Relaxed structures: Fm-3m NaBr(100) on F-43m AlSb(100)

9 cells of NaBr(100) on 8 of AlSb(100), with [01-1] along [001]; the film is strained by −1.3% and −1.3% in the plane and +0.7% along its normal. The learned potential PET-MAD placed the film on the substrate, for up to three pairs of terminations. DFT then relaxed up to 6 Å on each side of the interface, with the rest of the substrate held and the rest of the film rigid, and the same atoms of each slab alone.

The interface (64 Al, 63 Br, 63 Na and 64 Sb atoms), relaxed in r2SCAN+rVV10:
254
Lattice="8.7189 8.7189 0 -8.7189 8.7189 0 0 0 56" pbc="T T F"
Sb -1.899 4.371 6.517
Sb 1.915 4.372 6.511
Sb -6.259 8.73 6.517
Sb -2.444 8.731 6.511
Sb 2.46 8.73 6.517
Sb 6.275 8.731 6.511
Sb -1.899 13.09 6.517
Sb 1.915 13.091 6.511
Al 0.007 0.039 7.25
Al -4.352 4.399 7.25
Al 4.367 4.399 7.25
Al 0.007 8.758 7.25
Al -2.176 2.189 8.098
Al -6.535 6.549 8.098
Al 2.184 6.549 8.098
Al -2.163 6.553 8.097
Al -6.523 10.913 8.097
Al -2.176 10.908 8.098
Al 2.196 10.913 8.097
Al -2.163 15.272 8.097
Sb 0.01 2.143 9.689
Sb -4.349 6.503 9.689
Sb 4.37 6.503 9.689
Sb 0.01 6.577 9.695
Sb -4.35 10.936 9.695
Sb 0.01 10.862 9.689
Sb 4.369 10.936 9.695
Sb 0.01 15.296 9.695
Al 0 0 11.227
Al -4.359 4.359 11.227
Al 0 4.359 11.227
Al 4.359 4.359 11.227
Al -4.359 8.719 11.227
Al 0 8.719 11.227
Al 4.359 8.719 11.227
Al 0 13.078 11.227
Sb -2.18 4.359 12.769
Sb 2.18 4.359 12.769
Sb -6.539 8.719 12.769
Sb -2.18 8.719 12.769
Sb 2.18 8.719 12.769
Sb 6.539 8.719 12.769
Sb -2.18 13.078 12.769
Sb 2.18 13.078 12.769
Al -2.18 2.18 14.31
Al 2.18 2.18 14.31
Al -6.539 6.539 14.31
Al -2.18 6.539 14.31
Al 2.18 6.539 14.31
Al 6.539 6.539 14.31
Al -2.18 10.899 14.31
Al 2.18 10.899 14.31
Sb 0 2.18 15.851
Sb -4.359 6.539 15.851
Sb 0 6.539 15.851
Sb 4.359 6.539 15.851
Sb -4.359 10.899 15.851
Sb 0 10.899 15.851
Sb 4.359 10.899 15.851
Sb 0 15.258 15.851
Al 0 0 17.393
Al -4.359 4.359 17.393
Al 0 4.359 17.393
Al 4.359 4.359 17.393
Al -4.359 8.719 17.393
Al 0 8.719 17.393
Al 4.359 8.719 17.393
Al 0 13.078 17.393
Sb -2.18 4.359 18.934
Sb 2.18 4.359 18.934
Sb -6.539 8.719 18.934
Sb -2.18 8.719 18.934
Sb 2.18 8.719 18.934
Sb 6.539 8.719 18.934
Sb -2.18 13.078 18.934
Sb 2.18 13.078 18.934
Al -2.18 2.18 20.475
Al 2.18 2.18 20.475
Al -6.539 6.539 20.475
Al -2.18 6.539 20.475
Al 2.18 6.539 20.475
Al 6.539 6.539 20.475
Al -2.18 10.899 20.475
Al 2.18 10.899 20.475
Sb 0 2.18 22.017
Sb -4.359 6.539 22.017
Sb 0 6.539 22.017
Sb 4.359 6.539 22.017
Sb -4.359 10.899 22.017
Sb 0 10.899 22.017
Sb 4.359 10.899 22.017
Sb 0 15.258 22.017
Al 0 0 23.558
Al -4.359 4.359 23.558
Al 0 4.359 23.558
Al 4.359 4.359 23.558
Al -4.359 8.719 23.558
Al 0 8.719 23.558
Al 4.359 8.719 23.558
Al 0 13.078 23.558
Sb -6.529 8.719 25.025
Sb 6.529 8.718 25.024
Sb -2.158 4.379 25.138
Sb 2.159 4.379 25.138
Sb -2.188 8.719 25.101
Sb 2.188 8.718 25.099
Sb -2.158 13.057 25.14
Sb 2.159 13.057 25.14
Al -6.533 6.605 26.624
Al 6.533 6.605 26.623
Al -6.534 10.832 26.624
Al 6.534 10.831 26.623
Al -2.198 6.596 26.726
Al 2.199 6.597 26.724
Al -2.199 10.84 26.729
Al 2.201 10.839 26.726
Al -0.001 4.33 27.658
Al -0.001 13.106 27.659
Sb -0.001 1.847 28.207
Sb 0 15.591 28.207
Sb -4.417 6.241 28.267
Sb 4.418 6.241 28.265
Sb -4.419 11.191 28.269
Sb 4.42 11.191 28.268
Sb 0.001 6.777 28.355
Sb 0.001 10.659 28.356
Al 4.791 8.716 28.847
Al -4.782 8.715 28.854
Br -5.729 8.707 31.202
Br 5.766 8.707 31.186
Na -8.7 8.702 31.339
Na -2.897 3.022 31.624
Na 2.943 3.023 31.624
Na -2.897 14.383 31.617
Na 2.943 14.382 31.62
Na 0.023 5.798 31.755
Na 0.023 11.606 31.756
Br 0.023 2.867 31.9
Br -2.874 5.855 31.861
Br 2.919 5.855 31.867
Br 0.025 8.702 31.925
Br -2.873 11.549 31.863
Br 2.918 11.548 31.869
Br 0.023 14.536 31.894
Na -2.754 8.702 31.991
Na 2.802 8.701 31.995
Br -5.78 5.837 34.712
Br 5.829 5.837 34.711
Br -8.695 8.7 34.662
Br -5.779 11.563 34.713
Br 5.829 11.563 34.712
Na 0.025 2.889 34.769
Na -2.874 5.765 34.771
Br 0.024 5.796 34.797
Na 2.923 5.765 34.774
Na -5.824 8.7 34.85
Br -2.932 8.7 34.824
Na 0.025 8.7 34.815
Br 2.981 8.7 34.827
Na -2.874 11.635 34.772
Br 0.024 11.605 34.797
Na 2.922 11.635 34.775
Na 0.025 14.51 34.766
Na 5.873 8.7 34.852
Na -2.881 2.885 37.736
Br 0.026 2.885 37.736
Na -5.787 5.791 37.736
Br -2.881 5.791 37.736
Na 0.026 5.791 37.736
Br 2.932 5.791 37.736
Na -8.693 8.698 37.736
Br -5.787 8.697 37.736
Na -2.881 8.697 37.736
Br 0.026 8.697 37.736
Na 2.932 8.697 37.736
Br 5.838 8.697 37.736
Na -5.787 11.604 37.736
Br -2.881 11.604 37.736
Na 0.026 11.604 37.736
Br 2.932 11.604 37.736
Na -2.881 14.51 37.736
Br 0.026 14.51 37.736
Br -2.881 2.885 40.702
Na 0.026 2.885 40.702
Br -5.787 5.791 40.702
Na -2.881 5.791 40.702
Br 0.026 5.791 40.702
Na 2.932 5.791 40.702
Br -8.693 8.698 40.702
Na -5.787 8.697 40.702
Br -2.881 8.697 40.702
Na 0.026 8.697 40.702
Br 2.932 8.697 40.702
Na 5.838 8.697 40.702
Br -5.787 11.604 40.702
Na -2.881 11.604 40.702
Br 0.026 11.604 40.702
Na 2.932 11.604 40.702
Br -2.881 14.51 40.702
Na 0.026 14.51 40.702
Na -2.881 2.885 43.669
Br 0.026 2.885 43.669
Na -5.787 5.791 43.669
Br -2.881 5.791 43.669
Na 0.026 5.791 43.669
Br 2.932 5.791 43.669
Na -8.693 8.698 43.669
Br -5.787 8.697 43.669
Na -2.881 8.697 43.669
Br 0.026 8.697 43.669
Na 2.932 8.697 43.669
Br 5.838 8.697 43.669
Na -5.787 11.604 43.669
Br -2.881 11.604 43.669
Na 0.026 11.604 43.669
Br 2.932 11.604 43.669
Na -2.881 14.51 43.669
Br 0.026 14.51 43.669
Br -2.877 2.885 46.616
Br -5.783 5.791 46.616
Br 0.03 5.791 46.616
Br -8.689 8.697 46.616
Br -2.877 8.697 46.616
Br 2.936 8.697 46.616
Br -5.783 11.603 46.616
Br 0.03 11.603 46.616
Br -2.877 14.51 46.616
Na 0.036 2.889 46.653
Na -2.87 5.796 46.653
Na 2.942 5.796 46.653
Na -5.776 8.702 46.653
Na 0.036 8.702 46.653
Na 5.849 8.702 46.653
Na -2.87 11.608 46.653
Na 2.942 11.608 46.653
Na 0.036 14.514 46.653
Na -2.875 2.885 49.527
Na -5.782 5.791 49.527
Na 0.031 5.791 49.527
Na -8.688 8.698 49.527
Na -2.876 8.698 49.527
Na 2.937 8.698 49.527
Na -5.782 11.604 49.527
Na 0.031 11.604 49.527
Na -2.875 14.51 49.527
Br 0.031 2.883 49.665
Br -2.876 5.789 49.665
Br 2.937 5.789 49.665
Br -5.782 8.696 49.665
Br 0.031 8.696 49.665
Br 5.843 8.696 49.665
Br -2.876 11.602 49.665
Br 2.937 11.602 49.665
Br 0.031 14.508 49.665

The strained slab of Fm-3m NaBr(100) alone (63 Br and 63 Na atoms), relaxed in r2SCAN+rVV10:
126
Lattice="8.7189 8.7189 0 -8.7189 8.7189 0 0 0 32" pbc="T T F"
Br 0.037 2.867 7.042
Br -2.871 5.772 7.039
Br 2.942 5.772 7.04
Br -5.778 8.676 7.04
Br 0.036 8.679 7.047
Br 5.848 8.68 7.044
Br -2.873 11.583 7.043
Br 2.941 11.584 7.042
Br 0.034 14.487 7.042
Na -2.87 2.869 7.179
Na 0.034 5.775 7.181
Na -2.873 8.678 7.179
Na 2.94 8.68 7.184
Na -5.779 11.585 7.179
Na 0.034 11.585 7.18
Na -2.874 14.494 7.18
Na 2.941 14.49 7.182
Na 0.036 17.399 7.179
Na 0.033 2.864 10.04
Na -2.874 5.773 10.04
Na 2.939 5.772 10.04
Na -5.781 8.677 10.043
Na 0.029 8.679 10.046
Na 5.846 8.68 10.043
Na -2.873 11.587 10.039
Na 2.942 11.584 10.031
Na 0.031 14.492 10.041
Br 0.032 5.773 10.084
Br -2.876 8.678 10.084
Br 2.939 8.678 10.085
Br -5.78 11.584 10.082
Br 0.032 11.584 10.085
Br 5.847 11.586 10.084
Br -2.875 14.492 10.085
Br 2.939 14.489 10.085
Br 0.033 17.396 10.083
Br 0.029 2.866 13.031
Br -2.877 5.772 13.031
Na 0.029 5.772 13.031
Br 2.935 5.772 13.031
Br -5.784 8.678 13.031
Na -2.877 8.678 13.031
Br 0.029 8.678 13.031
Na 2.935 8.678 13.031
Br 5.842 8.678 13.031
Na -5.784 11.585 13.031
Br -2.877 11.585 13.031
Na 0.029 11.585 13.031
Br 2.935 11.585 13.031
Na 5.842 11.585 13.031
Na -2.877 14.491 13.031
Br 0.029 14.491 13.031
Na 2.935 14.491 13.031
Na 0.029 17.397 13.031
Na 0.029 2.866 15.998
Na -2.877 5.772 15.998
Br 0.029 5.772 15.998
Na 2.935 5.772 15.998
Na -5.784 8.678 15.998
Br -2.877 8.678 15.998
Na 0.029 8.678 15.998
Br 2.935 8.678 15.998
Na 5.842 8.678 15.998
Br -5.784 11.585 15.998
Na -2.877 11.585 15.998
Br 0.029 11.585 15.998
Na 2.935 11.585 15.998
Br 5.842 11.585 15.998
Br -2.877 14.491 15.998
Na 0.029 14.491 15.998
Br 2.935 14.491 15.998
Br 0.029 17.397 15.998
Br 0.029 2.866 18.964
Br -2.877 5.772 18.964
Na 0.029 5.772 18.964
Br 2.935 5.772 18.964
Br -5.784 8.678 18.964
Na -2.877 8.678 18.964
Br 0.029 8.678 18.964
Na 2.935 8.678 18.964
Br 5.842 8.678 18.964
Na -5.784 11.585 18.964
Br -2.877 11.585 18.964
Na 0.029 11.585 18.964
Br 2.935 11.585 18.964
Na 5.842 11.585 18.964
Na -2.877 14.491 18.964
Br 0.029 14.491 18.964
Na 2.935 14.491 18.964
Na 0.029 17.397 18.964
Na 0.04 2.87 21.949
Na -2.867 5.776 21.949
Br 0.033 5.772 21.911
Na 2.946 5.776 21.949
Na -5.773 8.683 21.949
Br -2.873 8.678 21.911
Na 0.04 8.683 21.949
Br 2.939 8.678 21.911
Na 5.852 8.683 21.949
Br -5.779 11.584 21.911
Na -2.867 11.589 21.949
Br 0.033 11.584 21.911
Na 2.946 11.589 21.949
Br 5.846 11.584 21.911
Br -2.873 14.491 21.911
Na 0.039 14.495 21.949
Br 2.939 14.491 21.911
Br 0.033 17.397 21.911
Na 0.034 5.772 24.822
Na -2.872 8.678 24.822
Na 2.941 8.678 24.822
Na -5.778 11.585 24.822
Na 0.034 11.585 24.822
Na 5.847 11.585 24.822
Na -2.872 14.491 24.822
Na 2.941 14.491 24.822
Na 0.034 17.397 24.822
Br 0.034 2.864 24.961
Br -2.872 5.77 24.961
Br 2.94 5.77 24.961
Br -5.779 8.676 24.961
Br 0.034 8.676 24.961
Br 5.847 8.676 24.961
Br -2.872 11.583 24.961
Br 2.94 11.583 24.961
Br 0.034 14.489 24.961

The interface (64 Al, 63 Br, 63 Na and 64 Sb atoms), relaxed in r2SCAN+rVV10:
254
Lattice="8.7189 8.7189 0 -8.7189 8.7189 0 0 0 60.48" pbc="T T F"
Sb 2.084 4.363 6.975
Sb -2.275 8.722 6.975
Sb 6.444 8.722 6.975
Sb 2.084 13.082 6.975
Al 2.192 2.814 8.989
Al 2.196 5.917 8.983
Al -2.167 7.173 8.989
Al 6.552 7.173 8.989
Al -2.163 10.276 8.983
Al 6.556 10.276 8.983
Al 2.192 11.533 8.989
Al 2.197 14.636 8.983
Sb 0.013 2.181 10.384
Sb -4.346 6.54 10.384
Sb 4.373 6.54 10.384
Sb 0.017 6.556 10.378
Sb -4.342 10.915 10.378
Sb 0.013 10.9 10.384
Sb 4.377 10.915 10.378
Sb 0.017 15.274 10.378
Al -4.339 4.366 11.941
Al -0.022 4.369 11.929
Al -8.699 8.725 11.941
Al -4.381 8.729 11.929
Al 0.02 8.725 11.941
Al 4.338 8.729 11.929
Al -4.339 13.085 11.941
Al -0.022 13.088 11.929
Sb -2.18 4.359 13.469
Sb 2.18 4.359 13.469
Sb -6.539 8.719 13.469
Sb -2.18 8.719 13.469
Sb 2.18 8.719 13.469
Sb 6.539 8.719 13.469
Sb -2.18 13.078 13.469
Sb 2.18 13.078 13.469
Al -2.18 2.18 15.01
Al 2.18 2.18 15.01
Al -6.539 6.539 15.01
Al -2.18 6.539 15.01
Al 2.18 6.539 15.01
Al 6.539 6.539 15.01
Al -2.18 10.899 15.01
Al 2.18 10.899 15.01
Sb 0 2.18 16.552
Sb -4.359 6.539 16.552
Sb 0 6.539 16.552
Sb 4.359 6.539 16.552
Sb -4.359 10.899 16.552
Sb 0 10.899 16.552
Sb 4.359 10.899 16.552
Sb 0 15.258 16.552
Al 0 0 18.093
Al -4.359 4.359 18.093
Al 0 4.359 18.093
Al 4.359 4.359 18.093
Al -4.359 8.719 18.093
Al 0 8.719 18.093
Al 4.359 8.719 18.093
Al 0 13.078 18.093
Sb -2.18 4.359 19.634
Sb 2.18 4.359 19.634
Sb -6.539 8.719 19.634
Sb -2.18 8.719 19.634
Sb 2.18 8.719 19.634
Sb 6.539 8.719 19.634
Sb -2.18 13.078 19.634
Sb 2.18 13.078 19.634
Al -2.18 2.18 21.176
Al 2.18 2.18 21.176
Al -6.539 6.539 21.176
Al -2.18 6.539 21.176
Al 2.18 6.539 21.176
Al 6.539 6.539 21.176
Al -2.18 10.899 21.176
Al 2.18 10.899 21.176
Sb 0 2.18 22.717
Sb -4.359 6.539 22.717
Sb 0 6.539 22.717
Sb 4.359 6.539 22.717
Sb -4.359 10.899 22.717
Sb 0 10.899 22.717
Sb 4.359 10.899 22.717
Sb 0 15.258 22.717
Al 0 0 24.258
Al -4.359 4.359 24.258
Al 0 4.359 24.258
Al 4.359 4.359 24.258
Al -4.359 8.719 24.258
Al 0 8.719 24.258
Al 4.359 8.719 24.258
Al 0 13.078 24.258
Sb -2.18 4.359 25.8
Sb 2.18 4.359 25.8
Sb -6.539 8.719 25.8
Sb -2.18 8.719 25.8
Sb 2.18 8.719 25.8
Sb 6.539 8.719 25.8
Sb -2.18 13.078 25.8
Sb 2.18 13.078 25.8
Al 2.172 2.191 27.338
Al -2.189 6.556 27.34
Al 6.549 6.559 27.326
Al -2.164 10.885 27.348
Al 2.185 10.915 27.321
Al 6.528 10.882 27.343
Al 2.173 15.234 27.334
Al 2.182 6.521 27.364
Sb -0.011 2.178 28.894
Sb -4.379 6.545 28.904
Sb -0.024 6.544 28.921
Sb 4.401 6.555 28.908
Sb -4.36 10.908 28.882
Sb 0.036 10.912 28.897
Sb 4.336 10.916 28.897
Sb -0.002 15.263 28.899
Al -0.643 4.345 30.314
Al -3.738 4.369 30.322
Al -8.071 8.727 30.301
Al -5.011 8.743 30.283
Al 0.624 8.734 30.318
Al 3.75 8.734 30.32
Al -3.712 13.072 30.288
Al -0.64 13.082 30.304
Sb -2.198 4.141 32.306
Sb 2.195 8.45 32.285
Sb -6.536 8.994 32.293
Sb -2.177 12.708 32.276
Br 1.581 5.025 35.535
Br -1.324 7.944 35.538
Br -4.231 10.838 35.549
Br -1.316 2.112 35.598
Br -4.247 5.023 35.581
Br 4.498 7.933 35.563
Br 1.575 10.85 35.594
Na 1.585 2.138 35.682
Na -1.322 5.049 35.661
Na 4.477 5.033 35.682
Br -7.147 7.928 35.696
Na -4.22 7.927 35.696
Na 1.577 7.925 35.695
Na 7.387 7.938 35.743
Na -1.325 10.828 35.687
Na 4.486 10.836 35.676
Br -1.315 13.751 35.682
Na 1.585 13.739 35.75
Na -1.322 2.123 38.581
Br 1.586 2.125 38.611
Na -4.226 5.022 38.582
Br -1.323 5.029 38.595
Na 1.578 5.025 38.556
Br 4.481 5.025 38.606
Na -7.135 7.936 38.632
Br -4.224 7.931 38.612
Na -1.322 7.93 38.558
Br 1.582 7.928 38.606
Na 4.485 7.931 38.575
Br 7.389 7.933 38.639
Na -4.23 10.838 38.568
Br -1.327 10.831 38.612
Na 1.581 10.834 38.581
Br 4.489 10.835 38.605
Na -1.328 13.739 38.627
Br 1.586 13.742 38.642
Br -1.325 2.117 41.571
Na 1.582 2.117 41.571
Br -4.231 5.023 41.571
Na -1.325 5.023 41.571
Br 1.582 5.023 41.571
Na 4.488 5.023 41.571
Br -7.137 7.929 41.571
Na -4.231 7.929 41.571
Br -1.325 7.929 41.571
Na 1.582 7.929 41.571
Br 4.488 7.929 41.571
Na 7.394 7.929 41.571
Br -4.231 10.835 41.571
Na -1.325 10.835 41.571
Br 1.582 10.835 41.571
Na 4.488 10.835 41.571
Br -1.325 13.742 41.571
Na 1.582 13.742 41.571
Na -1.325 2.117 44.537
Br 1.582 2.117 44.537
Na -4.231 5.023 44.537
Br -1.325 5.023 44.537
Na 1.582 5.023 44.537
Br 4.488 5.023 44.537
Na -7.137 7.929 44.537
Br -4.231 7.929 44.537
Na -1.325 7.929 44.537
Br 1.582 7.929 44.537
Na 4.488 7.929 44.537
Br 7.394 7.929 44.537
Na -4.231 10.835 44.537
Br -1.325 10.835 44.537
Na 1.582 10.835 44.537
Br 4.488 10.835 44.537
Na -1.325 13.742 44.537
Br 1.582 13.742 44.537
Br -1.325 2.117 47.503
Na 1.582 2.117 47.503
Br -4.231 5.023 47.503
Na -1.325 5.023 47.503
Br 1.582 5.023 47.503
Na 4.488 5.023 47.503
Br -7.137 7.929 47.503
Na -4.231 7.929 47.503
Br -1.325 7.929 47.503
Na 1.582 7.929 47.503
Br 4.488 7.929 47.503
Na 7.394 7.929 47.503
Br -4.231 10.835 47.503
Na -1.325 10.835 47.503
Br 1.582 10.835 47.503
Na 4.488 10.835 47.503
Br -1.325 13.742 47.503
Na 1.582 13.742 47.503
Na -1.314 2.121 50.488
Br 1.586 2.116 50.451
Na -4.221 5.027 50.488
Br -1.321 5.023 50.451
Na 1.592 5.027 50.488
Br 4.492 5.023 50.451
Na -7.127 7.934 50.488
Br -4.227 7.929 50.451
Na -1.314 7.934 50.488
Br 1.586 7.929 50.451
Na 4.498 7.934 50.488
Br 7.398 7.929 50.451
Na -4.221 10.84 50.488
Br -1.321 10.835 50.451
Na 1.592 10.84 50.488
Br 4.492 10.835 50.451
Na -1.314 13.746 50.488
Br 1.586 13.742 50.451
Na 1.587 2.117 53.362
Na -1.32 5.023 53.362
Na 4.493 5.023 53.362
Na -4.226 7.929 53.362
Na 1.587 7.929 53.362
Na 7.399 7.929 53.362
Na -1.32 10.836 53.362
Na 4.493 10.836 53.362
Na 1.587 13.742 53.362
Br -1.32 2.115 53.5
Br -4.226 5.021 53.5
Br 1.587 5.021 53.5
Br -7.132 7.927 53.5
Br -1.32 7.927 53.5
Br 4.493 7.927 53.5
Br -4.226 10.834 53.5
Br 1.587 10.834 53.5
Br -1.32 13.74 53.5
